Relaxed structures from a DFT study of interstitial H near the interface of Al2SiO5 on GaN(0001)

They can include metastable forms and reference structures, such as a clean host or a free molecule. Learned potentials proposed many of the starting structures, and made any amorphous part.

A periodic cell (Al30Ga75H5N75O76Si15, charge +1), relaxed in r2SCAN:
276
Lattice="11.4785 0 0 -0.4415 11.47 0 0.5053 -0.5656 23.5528" pbc="T T T"
N 3.574 0.923 0.026
N 7.231 8.608 0.031
N 0.986 10.135 0.037
N 0.457 1.665 0.063
N 2.685 3.963 0.078
N 8.069 5.564 0.057
N 10.277 7.845 0.059
N 9.383 10.864 0.056
Ga 8.443 0.703 0.443
Ga 5.373 1.493 0.479
Ga 7.545 3.748 0.496
Ga 3.63 7.533 0.52
Ga 5.836 9.827 0.544
Ga 10.673 3.006 0.629
Ga 4.495 4.517 0.566
Ga 1.409 5.296 0.616
Ga 9.87 6.005 0.596
Ga 6.687 6.831 0.608
Ga 0.579 8.331 0.647
Ga 2.81 10.55 0.577
Ga 2.235 2.194 0.68
Ga 8.929 9.078 0.708
Ga -0.337 11.378 0.71
N 8.444 0.65 2.427
N 5.386 1.444 2.468
N 7.559 3.762 2.468
N 4.496 4.5 2.545
N 3.61 7.557 2.523
N 5.833 9.866 2.515
N 2.749 10.616 2.548
N 2.279 2.195 2.614
N 10.649 2.973 2.602
N 1.415 5.292 2.579
N 9.823 6.036 2.565
N 6.719 6.809 2.572
N 0.556 8.336 2.586
N 8.942 9.096 2.63
N -0.355 11.385 2.637
Ga 8.827 2.446 3.011
Ga 6.693 0.168 3.144
Ga 5.813 3.229 3.143
Ga 3.637 0.92 3.178
Ga 0.514 1.708 3.23
Ga 2.743 4.001 3.185
Ga 11.133 4.763 3.193
Ga 8.041 5.529 3.159
Ga 4.942 6.289 3.157
Ga 1.881 7.066 3.216
Ga 10.271 7.816 3.221
Ga 7.15 8.59 3.192
Ga 4.069 9.333 3.163
Ga 0.998 10.118 3.23
Ga 9.34 10.893 3.205
H 9.754 2.336 5.007
N 8.739 2.357 5.001
N 6.689 0.147 5.113
N 3.646 0.922 5.143
N 5.847 3.226 5.112
N 8.069 5.521 5.127
N 4.957 6.289 5.124
N 7.163 8.589 5.15
N 4.065 9.347 5.133
N 0.556 1.707 5.202
N 2.752 3.994 5.156
N 11.184 4.808 5.159
N 1.885 7.094 5.168
N 10.277 7.832 5.173
N 0.984 10.138 5.184
N 9.367 10.893 5.16
Ga 11.569 -0.091 5.846
Ga 8.425 0.596 5.798
Ga 5.403 1.448 5.771
Ga 2.382 2.2 5.816
Ga 7.59 3.764 5.762
Ga 4.529 4.512 5.768
Ga 1.5 5.334 5.8
Ga 9.822 6.056 5.788
Ga 6.717 6.799 5.761
Ga 3.662 7.574 5.794
Ga 0.561 8.357 5.828
Ga 8.93 9.093 5.79
Ga 5.816 9.842 5.784
Ga 2.759 10.613 5.82
Ga 11.119 3.146 5.997
N 8.507 0.688 7.732
N 5.394 1.463 7.718
N 7.625 3.732 7.704
N 4.518 4.511 7.721
N 1.451 5.281 7.747
N 9.846 6.043 7.726
N 6.718 6.794 7.713
N 3.659 7.564 7.74
N 8.939 9.098 7.744
N 5.835 9.867 7.738
N 11.574 -0.091 7.804
N 2.319 2.205 7.783
N 10.742 2.997 7.811
N 0.579 8.36 7.781
N 2.757 10.617 7.784
Ga 6.72 0.193 8.349
Ga 8.064 5.538 8.317
Ga 3.659 0.918 8.42
Ga 8.942 2.47 8.372
Ga 5.835 3.247 8.363
Ga 2.772 4.01 8.408
Ga 11.175 4.814 8.426
Ga 4.958 6.282 8.405
Ga 1.907 7.07 8.404
Ga 10.283 7.836 8.373
Ga 7.163 8.579 8.363
Ga 4.081 9.327 8.432
Ga 9.356 10.865 8.437
Ga 0.562 1.671 8.452
Ga 1.004 10.136 8.483
N 8.087 5.549 10.238
N 6.723 0.229 10.264
N 8.964 2.491 10.326
N 5.829 3.267 10.306
N 11.182 4.768 10.348
N 1.907 7.057 10.332
N 10.316 7.818 10.306
N 7.153 8.569 10.3
N 3.651 0.915 10.386
N 0.519 1.691 10.389
N 2.754 4.009 10.371
N 4.948 6.261 10.361
N 4.081 9.3 10.381
N 9.32 10.859 10.41
N 0.989 10.172 10.493
Ga 5.417 1.467 10.943
Ga 2.308 2.209 10.908
Ga 7.611 3.796 10.858
Ga 9.835 6.053 10.883
Ga 6.726 6.78 10.896
Ga 5.854 9.884 10.901
Ga 8.448 0.714 10.971
Ga 10.708 3.009 10.999
Ga 1.455 5.307 10.993
Ga 0.591 8.324 10.958
Ga 8.915 9.02 11.015
Ga 11.496 -0.071 11.073
Ga 4.518 4.511 11.059
Ga 3.652 7.526 11.125
Ga 2.828 10.589 11.127
H 9.024 8.654 12.492
O 6.028 10.371 12.601
O 7.585 3.832 12.701
O 9.797 5.683 12.719
O 6.843 6.405 12.679
O 8.363 1.091 12.833
O 5.465 1.82 12.797
O 2.243 2.096 12.761
O 0.961 8.181 12.762
O 11.096 0.373 12.914
O 11.106 3.16 12.894
O 4.171 4.164 12.921
O 1.193 5.454 12.883
O 3.574 7.072 12.898
O 3.317 10.418 12.888
Al 7.122 2.264 13.413
Al 0.624 1.781 13.528
Al 11.142 4.835 13.509
Al 8.192 5.433 13.521
Al 3.878 2.237 13.614
Al 2.164 6.657 13.813
Al 9.511 0.182 13.895
O 8.143 10.095 14.018
Si 6.454 10.088 14.094
Si 0.553 8.825 14.191
Al 6.35 7.049 14.285
O 1.333 10.213 14.438
Si 2.878 10.788 14.381
Si 4.286 4.763 14.459
O 10.493 8.888 14.478
O 3.473 0.886 14.641
O 8.124 7.039 14.623
O 5.933 8.658 14.607
O 8.764 4.475 14.884
O 5.57 5.598 14.851
Al 8.836 8.635 14.86
O 7.114 2.409 15.081
O 4.093 3.249 15.142
O 2.958 5.514 15.11
O 1.161 7.548 15.091
O 6.475 -0.272 15.155
O 0.794 1.741 15.199
O 11.197 5.251 15.281
O 9.735 0.763 15.47
O 3.554 10.271 15.843
Si 9.763 4.76 16.045
Al 0.095 6.763 16.442
O 8.625 9.233 16.43
Al 5.612 -0.369 16.646
Al 1.064 0.839 16.585
Si 6.677 2.447 16.576
O 5.311 1.528 16.842
Al 3.635 2.406 16.761
O 10.106 3.379 16.881
O 0.755 10.59 16.877
Al 9.496 1.375 17.016
O 1.767 3.523 16.991
Al 2.776 5.053 16.978
O 9.69 6.122 16.963
O 6.615 3.902 17.221
O 2.692 0.986 17.303
O 1.457 6.189 17.427
O 11.151 8.16 17.403
Al 2.653 10.643 17.39
O 7.778 1.614 17.524
Al 11.714 3.254 17.732
O 4.012 3.896 17.749
O 3.885 6.619 17.692
O 6.702 6.797 17.727
Si 8.138 9.708 17.839
O 6.525 10.133 17.752
O 11.307 1.399 17.895
Si 0.386 9.434 17.973
O 9.36 -0.273 18.238
Al 8.422 6.746 18.227
O 2.021 9.066 18.193
O 4.206 10.816 18.21
Al 2.407 7.337 18.448
Si 5.313 6.908 18.519
Al 5.565 4.092 18.59
O 8.429 8.453 18.837
O 11.312 4.107 19.199
Al 5.432 10.07 19.21
O 11.241 10.199 19.216
Al 10.744 0.151 19.256
O 8.81 5.315 19.273
O 4.952 8.309 19.283
Al 7.531 1.722 19.375
O 9.153 2.545 19.457
O 5.381 5.592 19.547
O 6.193 2.816 19.632
Si 9.741 4.096 19.671
O 7.079 0.075 19.949
O 2.056 6.966 20.05
O 10.67 0.899 20.908
O 5.337 10.025 21.075
O 1.739 -0.369 21.305
O 7.647 1.959 21.341
O 1.402 2.563 21.302
O 10.094 3.82 21.302
O 2.317 4.722 21.298
O 9.38 7.296 21.295
O 6.347 7.493 21.339
O 8.033 9.861 21.337
O 4.592 2.6 21.4
O 2.918 9.042 21.358
Al 9.42 2.14 21.523
Si 6.222 2.925 21.491
Al 0.447 4.229 21.539
O 6.684 4.468 21.495
Al 5.663 5.87 21.489
O 0.275 6.022 21.468
Si 2.41 6.35 21.487
O 4.043 6.674 21.5
Al 4.6 8.432 21.504
O 0.221 8.649 21.45
Si 6.742 10.803 21.463
Al 7.924 8.141 21.675
Al 0.818 0.989 21.755
Al 3.036 3.2 21.779
Si 1.511 9.591 21.809
Si 10.866 7.314 21.851
H 4.026 0.36 22.557
H 8.548 5.027 22.589
H 9.915 10.208 22.591
N 7.161 -0.346 23.239
N 9.45 1.93 23.426
N 6.292 2.688 23.402
N 2.306 6.519 23.367
N 11.683 4.167 23.505
N 5.468 5.714 23.523
N 4.619 8.735 23.482

A periodic cell (Al30Ga75H5N75O76Si15, charge +1), relaxed in r2SCAN:
276
Lattice="11.4785 0 0 -0.4415 11.47 0 0.5053 -0.5656 23.5528" pbc="T T T"
N 3.603 0.918 0.014
N 7.245 8.609 0.035
N 1.005 10.133 0.032
N 0.477 1.668 0.061
N 2.704 3.973 0.069
N 8.079 5.556 0.073
N 10.29 7.85 0.057
N 9.387 10.873 0.072
Ga 8.465 0.727 0.49
Ga 5.397 1.494 0.487
Ga 7.574 3.737 0.538
Ga 3.646 7.535 0.521
Ga 2.269 2.197 0.644
Ga 10.685 3.018 0.617
Ga 4.516 4.521 0.567
Ga 1.421 5.299 0.61
Ga 9.881 6.008 0.593
Ga 6.702 6.831 0.613
Ga 0.593 8.329 0.645
Ga 5.856 9.834 0.55
Ga 2.829 10.549 0.573
Ga 8.942 9.08 0.711
Ga -0.323 11.37 0.692
N 8.485 0.69 2.484
N 5.408 1.443 2.476
N 7.603 3.742 2.513
N 4.517 4.5 2.546
N 3.623 7.561 2.526
N 5.855 9.881 2.524
N 2.765 10.614 2.546
N 2.332 2.199 2.583
N 10.696 2.991 2.576
N 1.432 5.295 2.571
N 9.829 6.042 2.56
N 6.729 6.812 2.576
N 0.568 8.332 2.584
N 8.955 9.102 2.635
N -0.332 11.381 2.623
Ga 0.572 1.722 3.097
Ga 6.726 0.184 3.162
Ga 3.662 0.914 3.173
Ga 8.913 2.475 3.161
Ga 5.837 3.228 3.151
Ga 2.76 4.008 3.17
Ga 11.147 4.779 3.198
Ga 8.05 5.529 3.172
Ga 4.953 6.291 3.159
Ga 1.894 7.062 3.22
Ga 10.28 7.817 3.221
Ga 7.161 8.593 3.195
Ga 4.09 9.336 3.165
Ga 1.016 10.11 3.221
Ga 9.36 10.893 3.211
H 10.963 1.305 4.848
N 6.725 0.181 5.13
N 3.612 0.917 5.143
N 0.407 1.667 5.137
N 8.932 2.468 5.133
N 5.824 3.223 5.115
N 2.717 3.965 5.14
N 8.046 5.522 5.136
N 4.942 6.28 5.124
N 4.08 9.345 5.136
N 11.143 4.794 5.152
N 1.88 7.049 5.171
N 10.271 7.839 5.174
N 7.158 8.59 5.152
N 1.012 10.088 5.179
N 9.386 10.899 5.176
Ga 8.479 0.69 5.808
Ga 5.395 1.449 5.775
Ga 2.374 2.211 5.827
Ga 10.629 3.098 5.848
Ga 7.582 3.739 5.764
Ga 4.506 4.505 5.766
Ga 1.433 5.275 5.8
Ga 9.803 6.06 5.779
Ga 6.703 6.794 5.764
Ga 3.65 7.562 5.795
Ga 0.566 8.306 5.831
Ga 8.916 9.092 5.796
Ga 5.834 9.861 5.788
Ga 2.771 10.596 5.827
Ga 11.156 11.218 5.925
N 5.369 1.456 7.72
N 7.593 3.727 7.717
N 4.489 4.501 7.717
N 1.429 5.269 7.743
N 9.826 6.037 7.721
N 6.698 6.79 7.714
N 3.642 7.557 7.74
N 8.926 9.09 7.748
N 5.823 9.864 7.74
N 11.566 -0.117 7.834
N 8.495 0.684 7.751
N 2.28 2.189 7.759
N 10.688 2.984 7.759
N 0.566 8.35 7.784
N 2.744 10.604 7.787
Ga 6.707 0.191 8.349
Ga 8.044 5.53 8.314
Ga 3.636 0.907 8.418
Ga 0.506 1.691 8.411
Ga 8.918 2.471 8.394
Ga 5.812 3.243 8.366
Ga 2.743 4.003 8.4
Ga 11.149 4.773 8.386
Ga 4.939 6.272 8.403
Ga 1.891 7.051 8.401
Ga 10.269 7.821 8.376
Ga 7.148 8.571 8.365
Ga 4.072 9.316 8.434
Ga 1.002 10.114 8.511
Ga 9.328 10.855 8.454
N 8.068 5.543 10.237
N 6.702 0.222 10.267
N 8.94 2.485 10.345
N 5.806 3.26 10.308
N 11.162 4.752 10.324
N 1.892 7.045 10.33
N 10.301 7.809 10.309
N 7.137 8.561 10.301
N 3.629 0.908 10.38
N 0.493 1.686 10.361
N 2.733 3.995 10.361
N 4.931 6.25 10.359
N 4.066 9.291 10.383
N 9.3 10.848 10.422
N 0.976 10.161 10.508
Ga 5.397 1.461 10.943
Ga 2.279 2.197 10.897
Ga 7.588 3.793 10.863
Ga 9.821 6.037 10.87
Ga 6.71 6.772 10.896
Ga 5.84 9.877 10.902
Ga 8.427 0.707 10.979
Ga 10.689 3.002 10.995
Ga 1.429 5.293 10.979
Ga 0.576 8.309 10.964
Ga 8.898 9.006 11.022
Ga 11.479 -0.072 11.068
Ga 4.494 4.501 11.055
Ga 3.636 7.515 11.123
Ga 2.816 10.582 11.133
H 9 8.63 12.497
O 6.026 10.357 12.603
O 7.563 3.83 12.707
O 9.786 5.673 12.71
O 6.835 6.406 12.68
O 8.346 1.085 12.84
O 5.449 1.814 12.798
O 2.228 2.085 12.752
O 0.962 8.171 12.766
O 11.085 0.371 12.911
O 11.096 3.154 12.891
O 4.152 4.158 12.919
O 1.181 5.447 12.874
O 3.567 7.065 12.897
O 3.316 10.422 12.891
Al 7.105 2.259 13.415
Al 0.612 1.777 13.529
Al 11.131 4.83 13.506
Al 8.184 5.428 13.52
Al 3.861 2.236 13.611
Al 2.151 6.652 13.804
Al 9.502 0.181 13.896
O 8.139 10.091 14.021
Si 6.451 10.082 14.097
Si 0.551 8.82 14.193
Al 6.343 7.045 14.286
O 1.331 10.207 14.439
Si 2.874 10.789 14.384
Si 4.276 4.761 14.455
O 10.49 8.882 14.473
O 3.458 0.887 14.644
O 8.119 7.032 14.624
O 5.931 8.654 14.617
O 5.562 5.593 14.847
O 8.77 4.472 14.881
Al 8.833 8.629 14.858
O 7.112 2.409 15.083
O 4.086 3.248 15.141
O 2.95 5.512 15.109
O 1.158 7.544 15.093
O 6.472 -0.272 15.154
O 0.79 1.742 15.2
O 11.199 5.249 15.278
O 9.732 0.764 15.469
O 3.554 10.276 15.847
Si 9.767 4.761 16.044
Al 0.097 6.762 16.444
O 8.629 9.227 16.431
Al 5.616 -0.368 16.649
Al 1.071 0.843 16.585
Si 6.68 2.449 16.579
O 5.314 1.531 16.846
Al 3.638 2.41 16.763
O 10.11 3.382 16.885
O 0.761 10.593 16.878
Al 9.5 1.375 17.016
O 1.772 3.523 16.994
Al 2.78 5.055 16.978
O 9.695 6.124 16.962
O 6.621 3.904 17.222
O 2.697 0.99 17.309
O 1.462 6.191 17.43
O 11.157 8.162 17.405
Al 2.659 10.648 17.395
O 7.783 1.616 17.526
Al 0.239 3.255 17.734
O 3.893 6.627 17.697
O 6.709 6.8 17.731
O 4.018 3.901 17.751
Si 8.145 9.709 17.838
O 6.532 10.138 17.753
O 11.312 1.402 17.895
Si 0.391 9.437 17.973
O 9.369 -0.272 18.234
Al 8.43 6.75 18.229
O 2.026 9.07 18.195
O 4.214 10.817 18.216
Al 2.412 7.341 18.448
Si 5.321 6.913 18.525
Al 5.573 4.095 18.593
O 8.436 8.457 18.84
O 11.321 4.107 19.205
Al 5.447 10.077 19.216
O 11.247 10.202 19.217
Al 10.751 0.154 19.256
O 8.819 5.319 19.272
O 4.967 8.315 19.293
Al 7.54 1.725 19.377
O 9.161 2.547 19.459
O 6.205 2.822 19.636
O 5.391 5.595 19.551
Si 9.747 4.098 19.674
O 7.099 0.076 19.953
O 2.071 6.977 20.053
O 10.683 0.903 20.909
O 5.36 10.033 21.086
O 1.753 -0.367 21.303
O 7.658 1.957 21.346
O 1.42 2.567 21.298
O 10.101 3.823 21.304
O 2.332 4.728 21.287
O 9.395 7.302 21.293
O 6.365 7.496 21.34
O 8.055 9.866 21.345
O 4.613 2.6 21.411
O 0.239 8.652 21.448
O 2.941 9.052 21.357
Al 9.43 2.142 21.529
Si 6.242 2.929 21.502
Al 0.459 4.234 21.527
O 6.703 4.471 21.5
Al 5.68 5.873 21.492
O 0.286 6.027 21.462
Si 2.428 6.355 21.486
O 4.061 6.678 21.501
Al 4.621 8.436 21.503
Si 6.766 10.81 21.473
Al 7.94 8.144 21.679
Al 0.834 0.993 21.75
Al 3.055 3.209 21.77
Si 10.88 7.318 21.848
Si 1.529 9.593 21.804
H 4.069 0.348 22.545
H 8.546 5 22.605
H 9.888 10.23 22.605
N 7.189 -0.341 23.255
N 9.467 1.934 23.428
N 6.318 2.691 23.418
N 2.322 6.522 23.363
N 11.698 4.175 23.493
N 5.484 5.718 23.525
N 4.64 8.736 23.485

A periodic cell (Al30Ga75H5N75O76Si15, charge -1), relaxed in r2SCAN:
276
Lattice="11.4785 0 0 -0.4415 11.47 0 0.5053 -0.5656 23.5528" pbc="T T T"
N 3.582 0.933 0.042
N 0.471 1.669 0.043
N 1.017 10.129 0.012
N 9.388 10.88 0.043
N 2.7 3.963 0.1
N 8.083 5.553 0.09
N 10.288 7.864 0.063
N 7.25 8.614 0.055
Ga 8.448 0.726 0.468
Ga 5.381 1.501 0.504
Ga 10.694 3.024 0.63
Ga 7.591 3.727 0.585
Ga 4.515 4.517 0.598
Ga 1.424 5.301 0.64
Ga 9.883 6.021 0.622
Ga 6.709 6.831 0.643
Ga 3.647 7.537 0.551
Ga 5.854 9.837 0.571
Ga 2.824 10.561 0.6
Ga 2.228 2.193 0.722
Ga 0.595 8.337 0.659
Ga 8.948 9.113 0.749
Ga -0.316 11.372 0.688
N 8.39 0.676 2.396
N 5.372 1.454 2.484
N 10.711 3.068 2.537
N 7.627 3.721 2.544
N 3.629 7.56 2.542
N 5.846 9.869 2.534
N 2.252 2.185 2.642
N 4.516 4.495 2.565
N 1.446 5.305 2.588
N 9.828 6.074 2.577
N 6.737 6.814 2.596
N 0.578 8.319 2.591
N 2.783 10.612 2.559
N -0.272 11.32 2.571
N 8.964 9.157 2.662
Ga 6.699 0.189 3.15
Ga 3.621 0.934 3.201
Ga 8.992 2.391 3.208
Ga 5.855 3.226 3.17
Ga 2.745 3.981 3.202
Ga 11.151 4.798 3.208
Ga 8.059 5.513 3.19
Ga 4.959 6.286 3.179
Ga 1.897 7.061 3.24
Ga 10.272 7.853 3.238
Ga 7.185 8.61 3.212
Ga 4.093 9.337 3.186
Ga 1.028 10.101 3.227
Ga 0.418 1.67 3.277
Ga 9.387 11.028 3.262
H 10.197 1.183 3.855
N 6.732 0.187 5.128
N 5.828 3.238 5.136
N 4.949 6.293 5.142
N 3.642 0.931 5.167
N 0.572 1.701 5.248
N 8.889 2.505 5.198
N 2.747 3.994 5.166
N 11.147 4.757 5.164
N 8.047 5.537 5.155
N 1.875 7.064 5.19
N 10.276 7.821 5.192
N 7.157 8.592 5.17
N 4.078 9.353 5.154
N 0.994 10.121 5.187
N 9.36 10.838 5.242
Ga 11.569 -0.09 5.837
Ga 8.503 0.694 5.797
Ga 5.404 1.456 5.776
Ga 2.326 2.212 5.824
Ga 10.684 2.969 5.792
Ga 7.582 3.758 5.79
Ga 4.508 4.514 5.774
Ga 1.431 5.27 5.798
Ga 9.823 6.031 5.78
Ga 6.709 6.806 5.771
Ga 3.648 7.571 5.801
Ga 0.559 8.345 5.83
Ga 8.925 9.076 5.821
Ga 5.84 9.875 5.788
Ga 2.758 10.622 5.82
N 5.386 1.464 7.734
N 4.502 4.516 7.735
N 9.833 6.037 7.733
N 6.702 6.801 7.731
N 11.572 -0.099 7.816
N 8.499 0.688 7.762
N 2.316 2.207 7.805
N 10.699 2.98 7.756
N 7.592 3.746 7.752
N 1.436 5.277 7.753
N 3.647 7.566 7.752
N 0.571 8.358 7.792
N 8.929 9.079 7.783
N 5.829 9.873 7.751
N 2.75 10.616 7.794
Ga 6.72 0.2 8.349
Ga 8.051 5.542 8.32
Ga 3.647 0.923 8.415
Ga 0.527 1.697 8.395
Ga 8.934 2.478 8.373
Ga 5.817 3.251 8.37
Ga 2.754 4.008 8.399
Ga 11.153 4.759 8.364
Ga 4.946 6.283 8.405
Ga 1.892 7.059 8.394
Ga 10.279 7.82 8.377
Ga 7.152 8.581 8.373
Ga 4.073 9.331 8.428
Ga 9.35 10.863 8.427
Ga 0.993 10.138 8.479
N 6.71 0.229 10.277
N 8.947 2.494 10.344
N 5.811 3.266 10.322
N 11.169 4.757 10.322
N 8.074 5.556 10.252
N 1.901 7.055 10.333
N 10.312 7.813 10.319
N 7.14 8.571 10.317
N 3.64 0.914 10.393
N 0.503 1.692 10.37
N 2.742 4.008 10.373
N 4.939 6.261 10.369
N 4.071 9.3 10.386
N 9.308 10.855 10.421
N 0.982 10.17 10.504
Ga 5.403 1.467 10.943
Ga 2.288 2.205 10.888
Ga 7.597 3.797 10.852
Ga 9.833 6.042 10.863
Ga 6.715 6.782 10.9
Ga 5.843 9.887 10.902
Ga 8.44 0.717 10.964
Ga 10.698 3.006 10.979
Ga 1.435 5.302 10.964
Ga 0.587 8.322 10.954
Ga 8.909 9.016 11.016
Ga 11.486 -0.064 11.053
Ga 4.5 4.51 11.051
Ga 3.643 7.526 11.12
Ga 2.817 10.592 11.12
H 9.004 8.632 12.494
O 5.996 10.35 12.615
O 7.569 3.838 12.705
O 9.792 5.681 12.714
O 6.832 6.413 12.691
O 8.343 1.093 12.838
O 5.451 1.821 12.806
O 2.232 2.099 12.755
O 0.97 8.177 12.77
O 11.085 0.377 12.913
O 11.098 3.161 12.894
O 4.161 4.169 12.924
O 1.189 5.457 12.87
O 3.573 7.085 12.903
O 3.304 10.433 12.89
Al 7.107 2.27 13.412
Al 0.614 1.782 13.517
Al 11.143 4.836 13.49
Al 8.186 5.436 13.507
Al 3.864 2.248 13.608
Al 2.149 6.67 13.793
Al 9.501 0.194 13.888
O 8.134 10.104 14.008
Si 6.447 10.089 14.1
Si 0.551 8.828 14.192
Al 6.35 7.052 14.295
O 1.329 10.217 14.444
Si 2.871 10.801 14.382
Si 4.274 4.774 14.454
O 10.492 8.9 14.471
O 3.459 0.899 14.649
O 8.128 7.047 14.625
O 5.943 8.66 14.639
Al 8.833 8.646 14.845
O 8.736 4.49 14.888
O 5.555 5.609 14.86
O 7.1 2.414 15.083
O 4.083 3.26 15.143
O 2.946 5.523 15.104
O 1.15 7.549 15.094
O 6.471 -0.267 15.16
O 0.784 1.728 15.192
O 11.192 5.246 15.267
O 9.719 0.762 15.471
O 3.549 10.28 15.844
Si 9.758 4.759 16.029
Al 0.095 6.755 16.444
O 8.631 9.261 16.413
Al 1.056 0.821 16.573
Si 6.662 2.449 16.578
Al 5.611 -0.36 16.652
O 5.294 1.531 16.839
Al 3.613 2.412 16.755
O 10.102 3.364 16.839
O 0.758 10.576 16.874
Al 9.482 1.384 17.016
O 1.777 3.518 16.956
Al 2.784 5.057 16.97
O 9.7 6.115 16.958
O 6.597 3.903 17.22
O 2.681 0.982 17.303
O 1.464 6.19 17.424
O 11.151 8.153 17.407
Al 2.654 10.642 17.394
O 7.761 1.61 17.522
Al 11.715 3.245 17.684
O 3.894 6.611 17.679
O 6.717 6.786 17.713
O 4.002 3.893 17.758
Si 8.145 9.716 17.828
O 6.531 10.144 17.751
O 11.311 1.396 17.877
Si 0.386 9.426 17.976
O 9.361 -0.265 18.234
Al 8.432 6.742 18.228
O 2.022 9.06 18.196
O 4.208 10.815 18.213
Si 5.328 6.901 18.508
Al 2.423 7.331 18.452
Al 5.558 4.086 18.602
O 8.443 8.454 18.81
O 11.312 4.122 19.125
O 4.972 8.308 19.245
Al 5.44 10.064 19.211
O 11.234 10.204 19.206
Al 10.746 0.163 19.254
O 8.822 5.315 19.266
Al 7.537 1.736 19.389
O 9.167 2.549 19.411
O 5.39 5.596 19.542
O 6.193 2.818 19.634
Si 9.763 4.093 19.645
O 7.083 0.086 19.96
O 2.081 6.949 20.049
O 10.687 0.913 20.896
O 5.346 10.016 21.064
O 1.752 -0.371 21.28
O 7.676 1.991 21.327
O 1.423 2.573 21.295
O 10.133 3.815 21.268
O 2.338 4.727 21.315
O 9.393 7.311 21.294
O 6.362 7.501 21.346
O 2.938 9.041 21.327
O 8.033 9.853 21.326
O 4.617 2.62 21.424
O 0.242 8.65 21.432
Al 9.444 2.15 21.546
Si 6.249 2.939 21.531
O 6.704 4.483 21.494
Al 5.68 5.88 21.52
O 0.284 6.034 21.459
Si 2.432 6.355 21.501
O 4.064 6.682 21.5
Al 4.611 8.439 21.544
Si 6.745 10.798 21.47
Al 0.469 4.245 21.578
Al 0.842 0.994 21.75
Al 7.937 8.142 21.713
Al 3.054 3.203 21.809
Si 1.534 9.59 21.799
Si 10.878 7.325 21.86
H 4.028 0.373 22.575
H 8.545 4.992 22.623
H 9.898 10.219 22.579
N 7.161 -0.337 23.227
N 9.473 1.942 23.418
N 6.329 2.697 23.424
N 2.326 6.527 23.37
N 11.701 4.193 23.497
N 5.485 5.719 23.537
N 4.634 8.741 23.494
